Relaxed structures: Pd3Ca on amorphous HfO2

The learned potential PET-MAD made the oxide and the electrode by melting and quenching. DFT then relaxed the atoms toward forces of 0.1 eV/Å.

A periodic stack of oxide and electrode (Ca14Hf42O84Pd41), relaxed in r2SCAN:
181
Lattice="10.5 0 0 0 10.5 0 0 0 24.0465" pbc="T T T"
O 8.742 3.032 0.16
Hf 3.817 5.689 0.205
Hf 5.307 0.052 0.31
O 1.117 2.141 0.844
O 6.851 9.099 0.858
Hf 6.763 6.984 1.024
O 10.474 7.69 1
O 8.927 0.709 1.517
O 0.486 4.6 1.537
O 5.332 5.765 1.637
O 1.717 9.956 1.594
O 3.355 4.257 1.652
O 2.89 6.816 1.692
O 4.473 9.418 1.759
Hf 10.217 9.554 1.877
O 5.957 1.079 2.025
O 8.407 6.362 2.24
Hf 1.873 3.246 2.418
Hf 10.374 6.24 2.446
Hf 2.942 8.628 2.684
Hf 6.666 9.617 2.924
O 6.382 7.622 3.015
O 8.674 8.858 3.066
Hf 8.976 1.867 3.242
Hf 4.054 5.449 3.337
O 2.894 1.731 3.375
O 0.881 7.842 3.354
O 10.303 0.193 3.636
Hf 4.904 1.764 3.56
O 5.324 3.782 3.643
O 0.306 2.805 3.678
O 7.703 0.636 4.095
O 8.043 3.435 4.108
O 2.392 4.49 4.068
Hf 8.034 7.168 4.238
O 3.74 7.33 4.2
O 5.12 10.323 4.179
O 9.728 5.698 4.336
O 2.299 9.716 4.408
Hf 1.334 1.014 4.738
O 7.149 8.948 5.132
Hf 1.071 8.346 5.317
Hf 9.745 3.881 5.447
Hf 6.44 4.065 5.412
O 6.818 6.112 5.447
Hf 8.974 10.146 5.447
O 9.745 1.755 5.529
O 5.706 1.93 5.465
O 4.382 5.152 5.552
O 9.555 8.116 5.556
Hf 5.953 10.376 6.047
O 2.335 2.021 6.137
O 0.578 10.14 6.222
Hf 2.745 3.958 6.269
Hf 4.165 7.126 6.329
O 0.846 4.545 6.525
O 2.17 7.233 6.531
O 8.195 4.226 6.598
O 4.65 9.024 6.639
O 7.779 0.189 6.926
Pd 5.189 2.758 7.374
Ca 7.587 6.337 7.74
Ca 1.877 0.703 8.101
Ca 1.079 6.307 8.343
Ca 8.6 1.176 8.74
Pd 0.771 3.531 8.684
Pd 8.634 3.933 8.793
Pd 3.438 4.107 8.802
Pd 4.743 6.496 8.794
Pd 4.21 9.191 8.872
Pd 6.052 4.179 9.357
Pd 6.654 8.417 9.499
Pd 9.262 7.922 9.791
Ca 5.182 1.301 10.071
Pd 0.032 10.343 10.339
Pd 2.366 2.257 10.52
Pd 1.969 5.086 10.739
Pd 9.699 5.327 10.738
Pd 1.406 7.758 10.684
Pd 2.644 10.057 10.745
Pd 10.22 2.558 10.883
Pd 7.788 10.269 10.999
Pd 7.646 3.164 11.196
Ca 6.848 6.315 11.413
Pd 3.929 6.722 11.497
Pd 4.521 3.867 11.668
Pd 5.189 9.31 11.664
Ca 9.725 8.634 12.445
Pd 3.664 1.14 12.637
Pd 1.054 0.781 12.726
Pd 6.301 1.484 12.744
Pd 9.006 1.269 12.91
Pd 0.575 6.169 12.885
Ca 1.794 3.558 12.957
Pd 9.259 4.045 13.214
Ca 2.674 8.556 13.249
Pd 6.626 4.166 13.516
Pd 7.416 9.62 13.608
Pd 4.277 5.396 13.971
Pd 8.136 6.414 14.025
Pd 5.68 7.634 13.978
Pd 4.962 10.24 14.433
Pd 4.631 2.746 14.57
Pd 10.29 7.662 14.987
Pd 10.256 10.306 14.995
Pd 0.106 2.446 15.079
Pd 2.162 6.578 15.17
Ca 7.632 1.731 15.367
Pd 10.326 5.052 15.41
Ca 2.438 0.799 15.518
Pd 2.458 3.945 15.525
Ca 7.885 8.529 16.137
Ca 6.37 5.468 16.186
Ca 4.22 8.083 16.383
Pd 1.428 8.774 16.681
O 6.077 1.862 17.123
Hf 4.323 2.867 17.222
O 8.254 0.007 17.285
O 5.916 8.989 17.619
O 0.203 5.348 17.723
O 7.63 6.722 17.743
Hf 1.054 3.597 17.757
O 3.156 1.455 17.918
O 4.974 6.574 17.912
Hf 10.122 0.076 18.019
O 2.985 4.216 18.109
Hf 6.504 0.304 18.235
O 10.322 2.041 18.342
O 5.532 4.06 18.63
O 1.524 9.994 18.66
Hf 9.248 6.089 18.774
O 9.843 8.365 18.852
Hf 6.347 7.639 19.104
Hf 4.026 5.474 19.312
O 8.667 4.17 19.357
Hf 1.347 8.111 19.539
O 7.421 1.569 19.571
Hf 3.073 0.395 19.727
O 5.042 0.478 19.74
O 2.296 6.352 19.764
Hf 6.884 3.444 19.943
O 7.117 9.441 19.933
O 1.037 3.524 19.959
O 9.753 0.3 20.077
O 3.135 8.949 20.314
O 7.978 7.01 20.356
Hf 9.871 2.373 20.471
O 10.418 6.267 20.465
O 5.014 7.008 20.531
Hf 9.012 8.928 20.832
O 3.515 4.333 20.942
Hf 1.467 5.071 21.281
O 0.584 8.736 21.254
Hf 6.55 0.611 21.351
O 2.654 1.297 21.447
O 5.591 2.517 21.423
O 7.106 4.701 21.491
O 8.125 2.28 21.74
O 9.954 4.078 21.814
Hf 8.804 5.897 22.008
Hf 4.04 8.131 22.053
O 8.157 10.174 22.184
Hf 3.763 2.852 22.321
O 5.227 9.814 22.381
O 0.129 1.724 22.558
O 2.608 6.655 22.605
O 9.173 7.788 22.557
O 2.111 3.914 22.997
O 0.248 5.831 23.095
O 2.473 9.171 23.128
Hf 6.954 3.575 23.156
Hf 0.714 7.873 23.167
Hf 8.886 1.001 23.517
O 6.694 1.354 23.502
O 4.983 4.037 23.518
O 5.099 7.158 23.546
Hf 1.751 0.528 23.641
Hf 0.159 3.673 23.747
O 7.671 5.548 23.741
O 10.401 9.974 23.825
O 3.69 1.29 23.88

A periodic stack of oxide and electrode (Ca14Hf42O84Pd41), relaxed in r2SCAN:
181
Lattice="10.5 0 0 0 10.5 0 0 0 24.3373" pbc="T T T"
O 0.528 0.57 0.019
Hf 7.376 6.403 0.01
O 6.479 8.524 0.271
O 4.324 0.849 0.412
Hf 5.078 2.784 0.391
O 9.113 7.665 0.439
Hf 7.338 10.355 0.398
O 3.707 8.628 0.755
O 6.9 1.78 0.866
Hf 2.339 7.057 0.936
O 0.862 5.383 1.044
O 9.034 10.133 1.49
O 2.124 0.393 1.807
O 9.418 3.011 1.783
O 6.682 6.589 1.911
Hf 0.109 0.963 1.962
O 3.825 2.778 2.011
O 3.911 6.304 2.044
Hf 5.199 8.081 2.007
O 5.987 3.887 2.057
O 6.118 9.976 2.204
O 1.32 8.058 2.328
Hf 9.779 8.187 2.358
Hf 4.04 0.655 2.512
Hf 7.62 2.758 2.667
O 9.297 6.145 2.713
Hf 0.007 4.525 2.76
Hf 4.292 4.531 3.064
O 2.1 4.596 3.416
O 3.799 9.262 3.353
O 0.14 10.108 3.451
O 0.464 2.299 3.602
O 8.242 8.384 3.614
O 8.307 1.161 3.693
Hf 7.404 6.329 3.822
O 5.591 1.161 3.968
O 8.056 4.242 3.998
O 5.883 7.896 4.077
Hf 7.051 10.033 4.132
Hf 1.842 9.106 4.249
O 2.871 1.101 4.262
O 5.543 5.361 4.458
O 0.271 7.596 4.495
Hf 2.045 2.978 4.781
O 4.149 3.263 4.797
O 0.068 4.676 4.897
O 2.842 7.305 4.881
Hf 10.006 0.979 5.249
Hf 4.415 0.908 5.639
Hf 1.413 6.055 5.605
O 8.374 6.543 5.596
Hf 4.561 8.069 5.641
O 8.477 9.978 5.724
O 5.827 9.854 5.779
O 0.565 9.77 5.876
O 3.257 9.645 5.973
O 8.928 2.432 6.135
Hf 8.779 4.413 6.098
Hf 9.544 8.201 6.064
O 1.111 1.976 6.193
O 2.576 4.533 6.281
Hf 4.911 4.519 6.324
O 6.875 4.398 6.784
O 4.707 6.514 6.899
O 0.741 7.293 6.983
Ca 7.076 10.368 7.693
Pd 4.76 2.088 7.979
Ca 1.368 9.457 7.984
Pd 9.371 1.508 8.143
Ca 1.946 2.929 8.105
Pd 10.148 5.758 8.117
Pd 4.102 9.904 8.124
Pd 9.209 8.363 8.825
Ca 7.215 3.757 8.96
Ca 4.398 6.854 9.235
Pd 10.186 3.562 9.6
Pd 1.878 5.128 9.886
Pd 4.33 3.872 9.966
Pd 8.291 0.083 10.135
Pd 0.503 0.766 10.121
Pd 3.429 1.204 10.197
Pd 0.86 7.484 10.222
Pd 5.59 9.74 10.237
Pd 2.927 9.14 10.44
Pd 8.977 5.764 10.514
Pd 6.115 1.802 10.705
Pd 7.387 7.863 10.769
Pd 1.714 2.868 11.415
Ca 9.082 2.352 11.809
Pd 3.424 5.369 12.015
Pd 5.008 7.621 11.977
Ca 9.973 9.06 12.065
Ca 6.264 4.883 12.295
Pd 1.803 0.187 12.447
Pd 4.161 2.725 12.483
Ca 0.541 5.4 12.604
Pd 2.402 7.78 12.592
Pd 7.244 9.959 12.553
Pd 8.378 6.705 12.94
Ca 4.516 10.402 12.936
Pd 6.579 2.074 13.342
Pd 0.855 2.147 13.908
Pd 8.935 0.919 14.111
Pd 6.415 7.928 14.237
Pd 2.685 4.002 14.287
Pd 4.515 6.05 14.421
Pd 9.466 3.836 14.522
Pd 1.076 9.006 14.533
Pd 8.845 8.836 14.771
Pd 1.925 6.518 14.92
Pd 3.782 8.676 14.934
Pd 2.786 0.77 15.215
Pd 7.253 5.32 15.16
Pd 9.78 6.376 15.227
Pd 6.478 10.496 15.254
Pd 7.506 2.559 15.714
Ca 4.857 3.458 16.039
Ca 10.492 0.31 16.295
Ca 1.018 4.133 16.681
Ca 6.188 7.407 16.913
O 8.829 1.56 17.352
O 1.194 2.04 17.712
Hf 7.966 4.458 17.721
O 4.872 1.799 17.764
O 6.393 9.512 17.927
Hf 6.977 0.998 17.986
Hf 2.972 1.09 17.952
O 4.611 4.483 18.326
O 9.816 4.014 18.54
O 4.518 7.412 18.519
O 1.81 5.222 18.569
O 7.245 6.091 18.557
O 0.158 10.298 18.582
O 6.988 3.069 18.751
O 3.213 9.91 18.843
Hf 10.088 1.784 18.959
O 9.621 7.03 19.182
Hf 3.553 5.864 19.318
Hf 5.005 9.217 19.281
Hf 5.069 2.945 19.603
O 8.402 0.834 19.76
O 3.194 2.067 19.819
Hf 0.252 5.494 19.834
Hf 0.037 8.771 19.797
O 5.808 0.681 19.893
O 1.56 7.381 20.084
Hf 7.742 6.858 20.41
O 0.57 2.006 20.722
O 3.88 4.242 20.778
O 6.078 8.329 20.771
O 8.813 8.635 20.85
O 8.873 5.149 20.876
O 6.346 5.427 21.275
O 3.838 6.751 21.271
Hf 7.234 0.924 21.396
O 6.231 2.696 21.429
O 1.28 4.651 21.378
Hf 2.364 2.853 21.559
O 0.574 9.465 21.667
Hf 7.694 4.068 22.145
Hf 2.141 7.674 22.052
O 8.653 2.276 22.168
O 0.143 6.804 22.268
Hf 4.635 5.197 22.476
O 3.565 9.137 22.49
O 2.236 1.104 22.57
Hf 10.463 1.238 22.559
O 7.724 7.39 22.604
Hf 5.465 8.496 22.692
Hf 9.549 8.437 22.848
O 6.245 10.393 22.862
O 8.779 10.39 23.055
O 0.628 3.072 23.213
O 3.793 3.456 23.257
Hf 0.426 5.029 23.374
O 2.486 6.085 23.416
O 5.329 6.693 23.645
O 6.293 4.358 23.705
O 8.848 5.015 23.657
O 1.402 8.476 23.932
Hf 2.528 10.31 24.102

A periodic stack of oxide and electrode (Ca14Hf42O84Pd41), relaxed in r2SCAN:
181
Lattice="10.5 0 0 0 10.5 0 0 0 23.7728" pbc="T T T"
Hf 2.854 10.365 0.064
O 1.14 0.986 0.326
O 6.373 1.089 0.252
Hf 0.912 4.857 0.42
O 9.975 6.62 0.717
Hf 6.109 9.691 0.905
O 9.941 3.766 0.994
O 7.319 5.602 1.018
O 4.494 6.204 1.316
O 1.988 6.59 1.286
Hf 0.644 8.232 1.313
O 9.773 9.703 1.395
O 4.33 0.31 1.549
O 8.06 2.391 1.473
O 4.436 2.897 1.464
Hf 9.938 1.281 1.577
O 7.583 8.117 1.64
O 2.294 9.354 1.799
O 2.194 4.203 1.988
Hf 6.076 1.831 2.274
Hf 8.339 4.331 2.316
Hf 6.131 6.765 2.332
O 5.218 8.576 2.423
O 7.076 0.01 2.57
O 0.899 1.957 2.702
Hf 3.001 5.831 3.006
Hf 2.92 2.554 3.053
O 0.002 8.083 3.244
Hf 8.649 9.23 3.153
Hf 3.765 9.775 3.296
O 6.71 3.44 3.352
O 9.465 0.567 3.56
O 9.751 4.34 3.614
O 7.358 5.816 3.622
O 4.877 1.296 3.849
O 4.819 6.387 3.934
O 2.465 0.656 4.021
O 2.894 7.965 3.997
O 3.93 4.048 4.082
O 1.603 5.785 4.424
Hf 0.587 1.228 4.647
O 1.667 3.077 4.786
Hf 5.924 4.804 4.789
O 8.268 8.476 4.982
Hf 1.092 7.903 5.056
O 4.764 9.442 5.183
Hf 0.05 4.606 5.359
O 0.473 9.845 5.498
O 7.212 1.243 5.824
Hf 4.327 7.498 5.8
Hf 5.283 0.77 5.929
O 9.913 2.458 5.953
O 6.322 6.517 6.03
O 10.3 6.66 5.99
Hf 3.04 3.824 6.132
O 8.575 4.798 6.126
O 3.78 1.995 6.301
O 4.153 5.43 6.327
O 6.173 3.642 6.362
Hf 8.258 6.883 6.374
Ca 8.715 10.2 6.388
O 2.459 7.658 6.57
Hf 8.004 2.892 6.78
O 1.365 4.446 7.058
Pd 0.883 10.285 7.662
Ca 5.626 5.151 8.155
Ca 1.37 6.509 8.313
Pd 3.772 2.22 8.436
Ca 0.778 2.652 8.393
Pd 4.126 7.964 8.413
Pd 5.652 10.339 8.381
Pd 6.853 7.966 8.552
Pd 9.338 8.806 8.674
Pd 8.859 1.06 8.886
Pd 8.905 6.261 9.033
Pd 6.475 2.295 9.107
Pd 3.018 10.219 9.195
Pd 8.649 3.724 9.309
Pd 0.422 10.328 10.284
Pd 4.549 3.595 10.556
Pd 2.017 4.422 10.564
Pd 4.189 6.255 10.576
Pd 5.131 8.775 10.669
Pd 4.908 0.947 10.799
Pd 2.315 1.791 10.789
Pd 10.418 7.665 10.874
Ca 7.868 9.957 10.998
Pd 10.082 2.279 11.055
Pd 10.025 5.001 11.285
Ca 7.308 6.457 11.289
Ca 2.585 9.52 11.927
Ca 7.283 2.792 11.979
Ca 2.077 6.19 12.643
Pd 5.146 4.861 12.737
Pd 10.216 9.479 12.806
Pd 1.05 3.298 13.042
Pd 5.055 7.488 13.038
Pd 5.553 10.116 12.97
Ca 3.756 2.427 13.247
Pd 9.782 6.799 13.394
Pd 7.712 8.547 13.539
Pd 9.638 1.509 13.605
Pd 9.092 4.191 13.837
Pd 7.115 5.944 14.085
Pd 1.571 0.595 14.199
Pd 7.319 0.76 14.435
Pd 3.576 9.103 14.524
Pd 6.404 3.317 14.663
Pd 1.122 8.29 14.883
Pd 1.129 4.99 15.088
Pd 4.789 0.959 15.348
Pd 9.462 9.831 15.312
Ca 4.13 5.814 15.468
Ca 6.108 8.572 15.776
Pd 2.461 2.737 15.933
Ca 9.172 6.571 16.173
Ca 8.996 2.414 16.488
Pd 2.628 10.48 16.632
O 4.402 7.537 17.121
Hf 4.768 2.709 17.187
O 0.81 6.434 17.196
O 7.083 6.659 17.309
O 4.948 4.764 17.369
O 0.478 10.198 17.517
O 6.824 2.869 17.6
O 9.127 4.636 17.564
O 0.521 2.628 17.753
O 6.273 9.562 17.856
Hf 0.716 4.599 18.024
O 9.312 8.156 18.017
Hf 0.844 8.286 17.968
Hf 7.186 4.835 18.226
Hf 4.277 9.391 18.342
O 8.811 1.208 18.622
Hf 4.207 6.27 18.717
Hf 7.459 8.104 18.69
Hf 0.378 1.049 18.95
O 4.899 1.588 19
O 2.799 8.024 18.979
O 2.604 5.059 19.161
O 2.29 0.048 19.378
Hf 7.107 1.731 19.387
O 5.419 7.775 19.539
O 5.663 5.285 19.728
O 8.094 6.272 19.836
O 7.506 3.562 19.995
O 0.23 4.841 19.967
O 0.574 7.969 20.094
O 1.504 2.354 20.47
O 7.371 9.098 20.47
O 4.354 9.882 20.564
Hf 3.437 1.327 20.674
O 10.177 0.317 20.81
Hf 2.253 8.824 20.894
Hf 9.944 6.427 20.961
O 3.828 3.306 21.118
Hf 2.05 4.377 21.094
O 7.325 1.107 21.35
Hf 6.894 5.104 21.297
O 3.641 7.432 21.474
Hf 5.587 8.476 21.488
Hf 8.657 9.912 21.782
O 2.102 0.122 21.87
O 9.419 2.933 22.106
O 0.966 5.808 22.231
O 9.421 8.086 22.219
Hf 0.442 1.697 22.264
O 8.623 5.566 22.284
O 6.233 6.718 22.346
O 3.943 1.384 22.746
O 6.237 3.669 22.684
O 1.612 3.329 22.914
O 3.373 5.106 22.876
Hf 7.771 2.264 22.989
O 7.141 9.036 23.025
Hf 4.296 3.302 23.213
O 1.89 8.486 23.173
O 9.202 0.745 23.295
O 4.543 8.889 23.412
Hf 3.424 7.013 23.515
Hf 8.17 7.079 23.594

A periodic stack of oxide and electrode (Ca14Hf42O84Pd41), relaxed in r2SCAN:
181
Lattice="10.5 0 0 0 10.5 0 0 0 24.4403" pbc="T T T"
Hf 0.724 6.128 0.012
O 9.063 8.705 0.116
O 4.655 0.365 0.174
Hf 3.346 2.024 0.383
Hf 7.639 7.245 0.542
O 1.37 1.447 0.576
Hf 3.876 7.242 0.704
O 8.924 3.045 0.861
O 0.657 4.274 1.003
O 4.924 5.543 0.99
O 7.29 10.393 1.101
O 9.604 6.402 1.159
O 5.76 7.952 1.266
O 5.992 2.858 1.369
O 7.351 5.271 1.412
O 2.135 6.401 1.47
O 0.752 9.601 1.596
O 3.392 8.897 1.738
Hf 7.613 1.785 1.927
O 3.335 3.42 1.909
Hf 5.282 9.912 1.906
Hf 9.305 9.366 2.088
Hf 9.336 4.572 2.193
O 3.573 0.891 2.402
O 7.963 7.952 2.536
Hf 2.119 10.13 3.022
O 8.953 0.539 3.066
Hf 2.378 5.099 3.06
Hf 6.144 5.513 3.11
O 6.099 0.98 3.18
O 8.34 3.063 3.325
O 4.193 6.125 3.317
Hf 4.467 2.446 3.521
O 0.455 4.226 3.549
O 8.264 5.553 3.728
O 5.066 9.155 3.774
O 10.025 8.712 3.966
O 1.09 1.026 4.09
O 5.934 3.817 4.176
O 2.903 3.554 4.446
Hf 8.261 7.433 4.524
O 1.976 6.47 4.563
O 2.439 8.965 4.609
O 6.284 6.851 4.671
Hf 4.097 7.567 4.847
Hf 1.005 2.904 4.91
Hf 9.271 0.207 5.08
O 4.399 1.303 5.139
Hf 7.731 3.121 5.229
O 7.724 9.31 5.182
Hf 5.83 10.342 5.263
O 7.41 1.223 5.619
O 9.671 2.255 5.606
Hf 0.841 7.996 5.589
O 9.652 6.817 5.955
O 4.181 6.123 6.281
O 4.92 8.839 6.27
O 0.926 4.383 6.41
O 0.044 9.797 6.357
O 7.992 4.604 6.528
Hf 2.61 5.362 7.208
O 1.739 7.249 7.227
Pd 4.663 1.707 7.291
Hf 9.725 5.167 7.334
Ca 6.141 5.934 7.367
Ca 0.141 0.581 8.339
Ca 4.195 9.399 8.27
Pd 6.885 2.369 8.782
Pd 2.391 2.106 8.864
Pd 4.252 4.013 8.882
Pd 1.279 4.486 9.332
Ca 1.271 7.598 9.448
Pd 6.701 10.123 9.448
Pd 9.197 6.232 9.549
Pd 8.98 8.81 9.672
Pd 9.117 3.642 9.762
Pd 4.049 6.518 9.795
Pd 6.598 4.73 9.902
Pd 6.692 7.415 9.941
Pd 4.754 1.344 9.958
Pd 8.745 0.967 10.266
Pd 2.591 10.465 10.451
Pd 0.491 2.202 11.061
Pd 4.858 9.023 11.053
Pd 0.216 9.921 11.25
Ca 3.097 3.332 11.606
Pd 0.363 4.92 11.718
Ca 6.89 2.311 11.771
Pd 10.209 7.435 11.896
Pd 8.096 5.611 11.954
Ca 7.832 8.993 12.4
Ca 5.412 6.07 12.452
Ca 2.528 8.288 12.493
Pd 4.356 0.8 12.658
Pd 1.711 0.752 12.944
Pd 9.17 3.42 13.023
Pd 9.485 0.814 13.114
Pd 1.139 3.373 13.828
Pd 5.361 9.084 13.752
Pd 5.49 2.914 14.041
Pd 1.272 6.205 14.036
Pd 0.172 9.011 14.107
Pd 3.432 4.575 14.249
Pd 9.154 6.691 14.296
Pd 7.399 4.631 14.455
Pd 3.848 7.069 14.723
Pd 3.044 9.828 14.846
Pd 3.14 2.002 14.924
Pd 6.548 7.032 14.897
Pd 8.253 2.093 15.139
Pd 0.533 1.044 15.391
Ca 5.668 0.751 15.812
Ca 10.01 4.333 16.022
Ca 1.845 7.95 16.417
Ca 8.331 8.593 16.368
Ca 5.325 4.48 16.512
Pd 5.045 8.666 16.552
O 8.367 0.708 16.863
Pd 2.487 0.597 17.125
O 0.038 8.614 17.714
Hf 10.36 0.197 17.752
O 7.838 4.072 17.903
O 5.668 2.045 18.017
O 3.44 3.967 18.019
Hf 7.712 2.077 18.211
O 0.519 5.219 18.245
O 5.49 5.771 18.537
O 2.871 7.351 18.533
O 5.991 9.005 18.533
O 8.395 7.357 18.642
O 9.814 2.267 18.853
Hf 3.877 2.269 18.976
Hf 10.386 6.997 19.01
O 3.366 0.209 19.078
O 8.653 10.276 19.073
Hf 7.349 5.542 19.157
Hf 3.585 5.572 19.195
Hf 4.141 8.839 19.321
O 0.615 0.167 19.682
Hf 0.415 3.817 19.794
Hf 7.416 8.889 19.924
O 1.987 2.487 20.143
O 9.433 5.331 20.239
O 7.435 1.715 20.276
O 4.443 3.661 20.529
Hf 9.464 0.922 20.684
O 7 4.294 20.681
O 2.082 5.096 20.662
O 0.639 7.575 20.689
O 4.117 6.879 20.796
O 7.196 6.995 20.781
Hf 2.155 0.605 20.977
O 5.59 9.058 21.044
O 2.956 9.204 21.1
O 4.315 1.195 21.207
Hf 6.055 2.506 21.545
O 9.817 2.954 21.486
O 8.482 9.837 21.571
Hf 2.243 7.428 21.82
Hf 8.534 4.67 22.024
O 0.445 0.552 22.117
Hf 3.295 4.267 22.238
Hf 5.763 7.096 22.167
Hf 4.631 10.153 22.649
O 6.398 0.76 22.71
O 5.011 5.311 22.757
O 7.333 3.292 22.972
O 2.682 0.266 23.103
O 10.179 4.872 23.202
O 2.458 5.892 23.22
O 2.068 3.097 23.295
O 7.403 5.941 23.337
O 4.12 8.088 23.264
O 4.617 2.98 23.41
O 6.75 8.464 23.399
O 1.193 8.128 23.502
Hf 7.9 10.15 23.492
Hf 0.863 10.181 23.963
O 9.536 0.783 24.109
Hf 0.115 2.838 24.063
Hf 6.072 4.311 24.346

A periodic stack of oxide and electrode (Ca14Hf42O84Pd41), relaxed in r2SCAN:
181
Lattice="10.5 0 0 0 10.5 0 0 0 24.2374" pbc="T T T"
Hf 1.871 5.063 0.027
Hf 0.986 1.499 0.234
Hf 10.077 8.78 0.415
Hf 7.482 1.417 0.578
O 9.457 2.277 0.608
O 7.598 5.266 0.727
O 5.484 2.249 0.764
O 0.946 10.114 1.083
O 8.648 10.237 1.096
O 8.689 7.621 1.316
O 10.346 4.719 1.38
O 6.06 10.289 1.418
O 0.717 7.627 1.684
O 3.557 9.328 1.68
O 6.347 7.367 1.762
O 5.348 4.682 1.928
O 2.257 5.467 1.934
O 1.031 2.266 2.096
O 7.536 2.828 2.195
Hf 7.597 9.002 2.32
Hf 9.575 3.141 2.576
O 3.691 1.36 2.714
Hf 5.265 2.829 2.825
Hf 7.01 5.604 2.752
Hf 1.847 8.935 2.762
Hf 0.644 5.838 2.998
Hf 4.78 10.186 3.147
O 8.926 5.013 3.433
O 1.244 0.071 3.718
Hf 2.075 2.189 3.768
O 6.047 1.269 3.853
O 6.284 9.122 3.9
O 8.97 9.308 3.867
O 9.162 1.74 3.957
O 0.826 3.918 3.96
O 3.78 3.313 4.224
O 1.105 7.51 4.185
O 6.434 4.089 4.332
O 3.552 9.026 4.325
O 7.366 6.829 4.374
Hf 10.138 0.258 4.913
Hf 7.385 2.205 5.152
Hf 7.583 8.802 5.411
O 0.987 1.834 5.476
Hf 8.362 5.526 5.648
O 4.697 6.092 5.61
O 10.387 5.657 5.67
O 7.933 0.309 5.89
O 8.844 3.509 5.87
Hf 4.539 4.13 5.968
Hf 4.13 7.909 5.966
Hf 0.567 3.712 6.197
Hf 0.472 7.519 6.341
O 5.827 2.478 6.36
O 2.513 4.295 6.374
O 8.706 7.475 6.449
O 0.092 9.489 6.385
O 5.992 8.706 6.643
O 2.397 7.333 6.726
Ca 6.034 0.669 7.702
Pd 9.182 2.52 8.008
Pd 1.428 2.472 8.323
Ca 2.61 5.558 8.347
Pd 5.84 4.791 8.433
Pd 8.494 5.149 8.399
Ca 7.238 7.588 8.463
Pd 4.43 8.902 8.468
Ca 0.111 10.094 8.618
Pd 4.028 2.869 8.736
Pd 2.922 0.431 8.971
Pd 10.443 7.018 9.037
Pd 0.234 4.398 9.643
Pd 2.181 8.312 9.598
Pd 8.005 0.438 9.695
Pd 4.651 6.691 9.893
Pd 10.299 1.757 10.341
Ca 7.811 3.303 10.522
Pd 8.774 8.547 10.671
Pd 6.147 9.076 10.656
Pd 2.201 2.779 10.932
Pd 4.683 4.173 10.951
Ca 4.683 0.892 11.065
Pd 9.28 5.984 11.272
Pd 1.887 10.454 11.436
Pd 0.682 7.972 11.762
Pd 3.671 8.42 11.778
Ca 2.302 5.563 11.995
Ca 6.376 6.418 11.992
Pd 7.197 0.669 12.22
Pd 10.353 3.644 12.277
Ca 9.77 0.032 12.499
Pd 6.368 3.258 12.795
Pd 3.836 2.515 13.045
Pd 1.379 1.686 13.399
Pd 8.527 7.867 13.39
Pd 5.97 9.095 13.399
Pd 8.28 4.891 13.576
Pd 0.044 6.162 13.753
Pd 3.556 10.363 13.776
Pd 4.525 4.924 13.919
Pd 8.464 2.27 14.217
Pd 3.93 7.506 14.272
Pd 5.819 1.287 14.55
Ca 1.352 8.678 14.534
Pd 6.448 6.655 14.801
Pd 8.104 10.174 14.776
Pd 0.258 3.639 14.886
Pd 2.218 5.509 14.97
Pd 6.454 3.95 15.43
Pd 0.061 0.769 15.49
Ca 3.204 2.543 15.697
Ca 5.363 9.358 16.121
Ca 9.01 6.099 16.183
Ca 4.176 5.802 17.091
O 1.987 2.143 17.582
O 8.626 4.404 17.658
O 8.252 7.889 17.684
Hf 1.3 0.285 17.821
Hf 6.745 3.89 17.9
O 3.579 0.018 17.953
O 4.812 7.797 17.994
O 6.999 1.922 18.133
O 4.607 3.011 18.119
O 10.478 6.274 18.066
O 6.412 9.938 18.121
O 1.566 8.741 18.158
O 9.861 10.191 18.152
Hf 10.033 8.087 18.695
Hf 8.13 0.407 18.876
Hf 5.171 1.058 18.901
O 2.802 5.097 18.928
O 6.221 5.737 18.886
Hf 6.751 7.904 18.965
Hf 3.495 8.787 19.011
Hf 2.745 3.117 19.109
Hf 9.642 4.902 19.291
O 0.497 3.359 19.457
O 1.4 0.544 20.031
O 8.602 6.684 20.008
O 7.668 3.982 20.144
O 7.842 9.313 20.136
O 9.099 1.454 20.339
O 3.908 1.852 20.307
O 4.835 9.639 20.258
O 6.584 1.05 20.429
O 0.003 8.534 20.58
O 2.717 7.838 20.674
Hf 2.374 5.632 20.827
O 0.393 5.779 20.794
Hf 6.43 5.474 20.972
O 4.412 5.787 21.016
Hf 0.322 2.129 21.061
O 6.172 7.581 21.08
O 2.359 3.541 21.241
Hf 7.601 2.441 21.61
Hf 1.441 9.507 21.648
Hf 6.53 9.833 21.698
O 5.694 3.558 21.93
Hf 9.646 7.06 21.881
O 9.463 3.285 22.028
Hf 3.924 2.471 22.301
Hf 4.278 7.46 22.29
O 8.004 5.759 22.473
O 0.592 0.668 22.559
O 5.093 0.768 22.587
O 7.655 0.687 22.821
O 2.661 6.306 22.862
O 3.144 9.191 22.855
O 8.427 8.341 23.043
O 0.52 8.355 22.956
O 10.472 5.881 23.391
O 5.496 6.112 23.372
O 5.647 8.754 23.354
O 7.45 3.163 23.585
O 0.984 3.377 23.638
O 2.938 1.318 23.83
O 3.701 3.979 23.765
Hf 9.293 4.3 23.827
Hf 7.153 7.128 24.07
Hf 5.714 4.206 24.217
Hf 4.279 10.274 24.16
